Relaxed surfaces of ScC4V2Re3 (P63/mmc)

Miller indices refer to the conventional cell with roughly a = 2.9 Å, c = 29.5 Å. A slab's termination, or an adsorbate's site, needn't be the most stable one. Unless it was free, the lattice is the bulk crystal's, which may come from another functional.

A (10-10) slab (40 C, 30 Re, 10 Sc and 20 V atoms), relaxed in r2SCAN:
100
Lattice="2.9159 0 0 0 29.7315 0 0 0 30.0516" pbc="T T F"
C 0 18.903 7.704
C 0 25.694 7.704
Re 0 22.299 7.815
V 1.458 17.524 8.323
V 1.458 27.074 8.323
Re 1.458 20.132 8.378
Re 1.458 24.465 8.378
C 0 16.281 8.877
C 0 28.316 8.877
Sc 1.458 0.08 9.703
Sc 1.458 14.786 9.703
C 1.458 18.767 9.989
C 1.458 25.831 9.989
Re 1.458 22.299 10.053
C 0 1.606 10.685
C 0 13.26 10.685
V 0 17.329 10.735
V 0 27.269 10.735
Re 0 20.091 10.819
Re 0 24.507 10.819
C 1.458 16.238 11.514
C 1.458 28.359 11.514
V 1.458 2.55 11.639
V 1.458 12.316 11.639
Re 1.458 5.4 11.972
Re 1.458 9.465 11.972
Sc 0 0.045 12.401
Sc 0 14.821 12.401
C 0 18.769 12.432
C 0 25.829 12.432
C 0 4.037 12.469
C 0 10.829 12.469
Re 0 22.299 12.483
Re 0 7.433 12.825
V 1.458 17.359 13.246
V 1.458 27.238 13.246
C 1.458 1.52 13.308
C 1.458 13.346 13.308
Re 1.458 20.08 13.256
Re 1.458 24.517 13.256
C 0 16.313 14.134
C 0 28.284 14.134
V 0 2.533 14.247
V 0 12.333 14.247
Re 0 5.222 14.32
Re 0 9.643 14.32
C 1.458 18.799 14.937
Re 1.458 22.299 14.871
C 1.458 25.798 14.937
Sc 1.458 0 15.026
Sc 1.458 14.866 15.026
C 1.458 3.934 15.115
C 1.458 10.932 15.115
Re 1.458 7.433 15.181
Re 0 20.088 15.732
Re 0 24.509 15.732
V 0 17.399 15.805
V 0 27.199 15.805
C 0 1.447 15.918
C 0 13.419 15.918
C 1.458 16.386 16.744
C 1.458 28.212 16.744
V 1.458 2.493 16.806
Re 1.458 5.214 16.796
Re 1.458 9.652 16.796
V 1.458 12.373 16.806
Re 0 22.299 17.227
C 0 3.903 17.619
Re 0 7.433 17.568
C 0 10.963 17.619
C 0 18.902 17.583
C 0 25.695 17.583
Sc 0 14.91 17.65
Sc 0 29.687 17.65
Re 1.458 20.266 18.08
Re 1.458 24.331 18.08
V 1.458 17.416 18.412
V 1.458 27.181 18.412
C 1.458 1.373 18.538
C 1.458 13.493 18.538
Re 0 5.225 19.233
Re 0 9.641 19.233
V 0 2.463 19.316
V 0 12.403 19.316
C 0 16.472 19.366
C 0 28.126 19.366
Re 1.458 7.433 19.998
C 1.458 3.901 20.063
C 1.458 10.965 20.063
Sc 1.458 14.946 20.349
Sc 1.458 29.652 20.349
C 0 1.415 21.174
C 0 13.45 21.174
V 1.458 2.658 21.728
Re 1.458 5.267 21.673
Re 1.458 9.599 21.673
V 1.458 12.208 21.728
Re 0 7.433 22.237
C 0 4.037 22.347
C 0 10.828 22.347

A (10-12) slab (40 C, 30 Re, 10 Sc and 20 V atoms), relaxed in r2SCAN:
100
Lattice="2.9159 0 0 0 30.1575 0 0 0 31.1777" pbc="T T F"
C 0 25.073 7.761
Re 1.458 23.833 8.266
V 1.458 26.407 8.56
C 1.458 18.149 9.023
C 0 27.564 9.274
V 0 16.692 9.395
Re 1.458 21.57 9.645
C 1.458 15.366 9.737
Re 0 19.264 9.858
C 1.458 24.915 9.993
Sc 0 13.76 10.313
Sc 1.458 28.921 10.322
Re 0 23.519 10.683
C 1.458 12.101 11.039
V 0 26.26 10.985
C 0 17.667 11.232
C 0 0.131 11.528
Re 0 8.113 11.741
V 1.458 16.106 11.745
V 0 10.996 11.827
Re 0 21.139 11.939
C 1.458 27.222 11.902
Re 1.458 5.998 12.242
C 1.458 9.414 12.316
C 0 14.897 12.333
Re 1.458 18.823 12.268
C 0 24.616 12.463
V 1.458 0.929 12.606
Sc 1.458 13.348 12.988
Sc 0 28.491 12.994
Re 1.458 23.181 13.08
Re 1.458 3.711 13.353
V 1.458 25.862 13.463
C 0 2.284 13.634
C 0 11.733 13.645
C 1.458 17.237 13.641
Re 1.458 7.913 14.036
C 1.458 29.818 14.109
V 0 15.712 14.221
Re 1.458 20.711 14.281
V 1.458 10.585 14.436
C 0 26.749 14.503
Re 0 5.666 14.579
Re 0 18.387 14.668
C 1.458 14.534 14.936
C 1.458 24.155 14.938
C 0 9.076 15.046
V 0 0.522 15.187
Re 0 22.75 15.499
Sc 0 12.964 15.589
Sc 1.458 28.043 15.589
Re 0 3.179 15.678
V 0 25.407 15.991
C 0 16.852 16.132
C 1.458 1.773 16.24
C 1.458 11.395 16.241
Re 0 7.541 16.51
Re 0 20.263 16.599
V 1.458 15.343 16.742
C 0 29.337 16.675
Re 1.458 5.217 16.897
V 0 10.216 16.956
Re 1.458 18.016 17.141
C 1.458 26.267 17.069
C 1.458 8.692 17.536
C 0 14.195 17.532
C 0 23.645 17.544
V 1.458 0.067 17.715
Re 1.458 22.218 17.825
Re 1.458 2.747 18.097
Sc 1.458 12.581 18.19
Sc 0 27.594 18.183
V 1.458 24.999 18.571
C 0 1.312 18.714
C 0 11.031 18.845
Re 1.458 7.105 18.91
C 1.458 16.514 18.862
Re 1.458 19.93 18.935
Re 0 4.79 19.239
C 1.458 28.864 19.275
V 1.458 9.823 19.433
V 0 14.932 19.35
Re 0 17.815 19.437
C 0 25.797 19.65
C 0 8.261 19.946
C 1.458 13.827 20.139
V 0 29.826 20.192
Re 0 2.41 20.494
Sc 0 12.168 20.865
Sc 1.458 27.165 20.856
C 1.458 1.013 21.185
Re 0 6.664 21.32
C 1.458 10.562 21.441
Re 1.458 4.358 21.533
V 0 9.237 21.783
C 0 28.521 21.903
C 1.458 7.779 22.155
V 1.458 29.678 22.618
Re 1.458 2.095 22.912
C 0 0.856 23.417

A (10-11) slab (40 C, 30 Re, 10 Sc and 20 V atoms), relaxed in r2SCAN with the first 45 atoms held:
100
Lattice="2.9159 0 0 1.458 29.8386 0 0 0 29.3201" pbc="T T F"
C 2.916 10.399 11.805
C 1.458 0.996 11.851
Sc 2.916 14.385 12.144
C 1.458 27.774 12.436
C 2.916 18.371 12.482
V 2.916 1.982 12.78
Re 2.916 21.791 12.773
C 1.458 12.819 12.856
Re 2.916 4.679 13.009
C 2.916 25.211 13.063
V 1.458 16.866 13.199
Re 2.916 8.994 13.376
Re 1.458 19.562 13.428
Sc 2.916 29.197 13.402
V 2.916 11.69 13.605
C 1.458 3.345 13.741
Re 1.458 23.878 13.795
C 2.916 15.737 13.948
Re 1.458 6.765 14.031
V 1.458 26.574 14.024
C 1.458 10.185 14.321
C 2.916 0.782 14.368
Sc 1.458 14.171 14.66
C 1.458 18.158 14.999
C 2.916 27.561 14.952
V 1.458 1.769 15.296
Re 1.458 21.578 15.289
C 2.916 12.606 15.372
Re 1.458 4.465 15.525
C 1.458 24.997 15.58
V 2.916 16.652 15.716
Re 1.458 8.78 15.892
Re 2.916 19.349 15.945
Sc 1.458 28.984 15.918
V 1.458 11.476 16.121
C 2.916 3.132 16.257
Re 2.916 23.664 16.311
Re 2.916 6.551 16.547
C 1.458 15.523 16.464
V 2.916 26.36 16.54
C 2.916 9.971 16.838
C 1.458 0.568 16.884
Sc 2.916 13.958 17.176
C 2.916 17.944 17.515
C 1.458 27.347 17.469
C 2.916 18.814 7.749
Sc 1.458 0.003 8.206
Re 2.916 22.187 8.153
V 1.458 17.399 8.266
C 2.916 25.593 8.32
Re 1.458 19.98 8.52
C 2.916 16.129 8.738
Re 1.458 24.303 8.875
V 1.458 26.912 8.988
C 2.916 1.259 9.196
Sc 1.458 14.582 9.433
C 2.916 28.113 9.731
C 1.458 18.501 10.027
C 2.916 12.992 10.246
V 1.458 2.173 10.269
Re 1.458 22.004 10.372
C 1.458 25.515 10.599
Re 1.458 4.978 10.699
V 2.916 17.017 10.663
Sc 1.458 29.404 10.801
Re 2.916 19.752 10.957
C 2.916 3.576 11.1
Re 1.458 9.115 11.059
V 1.458 11.96 11.081
Re 2.916 24.123 11.321
C 1.458 15.885 11.37
V 2.916 26.844 11.458
Re 2.916 6.975 11.665
Re 2.916 21.342 17.642
V 2.916 1.513 17.815
Re 2.916 4.249 17.99
C 1.458 12.461 17.952
V 1.458 16.381 18.238
C 2.916 24.684 18.165
Re 1.458 19.224 18.267
Re 2.916 8.601 18.362
Re 1.458 23.309 18.616
C 1.458 2.875 18.701
V 2.916 11.335 18.66
Sc 2.916 28.735 18.706
Re 1.458 6.362 18.954
C 2.916 15.354 19.074
V 1.458 26.12 19.056
C 1.458 9.853 19.293
C 2.916 0.415 19.546
Sc 1.458 13.767 19.891
C 2.916 26.868 19.933
V 1.458 1.523 20.267
Re 1.458 4.092 20.428
C 2.916 12.224 20.582
Re 1.458 8.371 20.791
C 2.916 2.829 21.028
V 1.458 10.951 21.059
Re 2.916 6.18 21.203
C 2.916 9.54 21.567

A (10-13) slab (40 C, 30 Re, 10 Sc and 20 V atoms), relaxed in r2SCAN with the first 47 atoms held:
100
Lattice="2.9159 0 0 1.458 30.6815 0 0 0 29.1111" pbc="T T F"
Re 1.458 18.055 11.778
C 2.916 1.383 11.873
Sc 1.458 12.535 12.108
C 1.458 26.319 12.146
C 2.916 29.433 12.071
C 2.916 23.687 12.344
Re 1.458 7.015 12.439
C 2.916 10.874 12.554
Re 2.916 4.709 12.72
Re 1.458 22.252 12.847
V 1.458 9.637 13.107
C 1.458 16.412 13.096
V 1.458 30.254 13.149
Sc 2.916 27.564 13.332
V 1.458 24.874 13.515
C 2.916 8.034 13.568
V 2.916 14.809 13.557
Re 2.916 2.195 13.817
Re 1.458 19.738 13.944
C 1.458 13.572 14.11
Re 2.916 17.431 14.225
C 1.458 0.759 14.32
C 1.458 28.809 14.518
Sc 2.916 11.911 14.556
C 2.916 25.695 14.593
C 1.458 23.063 14.791
Re 2.916 6.391 14.886
C 1.458 10.25 15.001
Re 1.458 4.085 15.167
Re 2.916 21.628 15.294
C 2.916 15.788 15.543
V 2.916 9.013 15.554
V 2.916 29.63 15.596
Sc 1.458 26.94 15.779
C 1.458 7.411 16.015
V 1.458 14.186 16.004
V 2.916 24.25 15.962
Re 1.458 1.571 16.264
Re 2.916 19.114 16.391
C 2.916 12.949 16.557
Re 1.458 16.808 16.672
C 2.916 0.136 16.767
Sc 1.458 11.288 17.003
C 1.458 25.071 17.04
C 2.916 28.186 16.965
C 2.916 22.44 17.238
Re 1.458 5.768 17.333
C 2.916 24.674 7.757
Re 1.458 23.374 8.124
Sc 2.916 29.055 8.31
C 1.458 17.615 8.491
V 1.458 25.943 8.613
V 2.916 16.15 8.761
C 1.458 14.814 9.03
Re 1.458 20.977 9.306
Re 2.916 18.667 9.408
Sc 2.916 13.179 9.464
C 2.916 27.058 9.494
C 1.458 30.123 9.506
C 1.458 24.304 9.936
C 1.458 11.488 10.004
Re 2.916 7.426 10.188
Re 1.458 5.255 10.492
Re 2.916 22.826 10.49
V 1.458 0.165 10.714
V 2.916 10.309 10.652
C 2.916 16.973 10.671
Sc 1.458 28.163 10.781
C 1.458 8.672 10.955
V 2.916 25.525 11.035
V 1.458 15.386 11.08
Re 1.458 2.841 11.489
C 2.916 14.152 11.588
Re 2.916 20.344 11.587
Re 2.916 3.486 17.514
C 2.916 9.675 17.522
Re 1.458 20.973 17.619
V 1.458 8.442 18.029
V 1.458 29.009 18.025
C 1.458 15.15 18.149
C 2.916 6.861 18.436
V 1.458 23.643 18.42
V 2.916 13.517 18.458
Sc 2.916 26.294 18.513
Re 2.916 1.033 18.616
Re 1.458 18.563 18.619
Re 2.916 16.399 18.922
C 1.458 12.34 19.106
C 2.916 30.267 19.172
C 2.916 24.254 19.406
Sc 2.916 10.653 19.647
C 1.458 27.674 19.6
Re 2.916 5.18 19.704
Re 1.458 2.884 19.797
C 1.458 9.022 20.079
V 2.916 7.691 20.351
V 2.916 28.682 20.467
C 1.458 6.227 20.623
Re 1.458 0.517 20.992
C 1.458 29.931 21.406
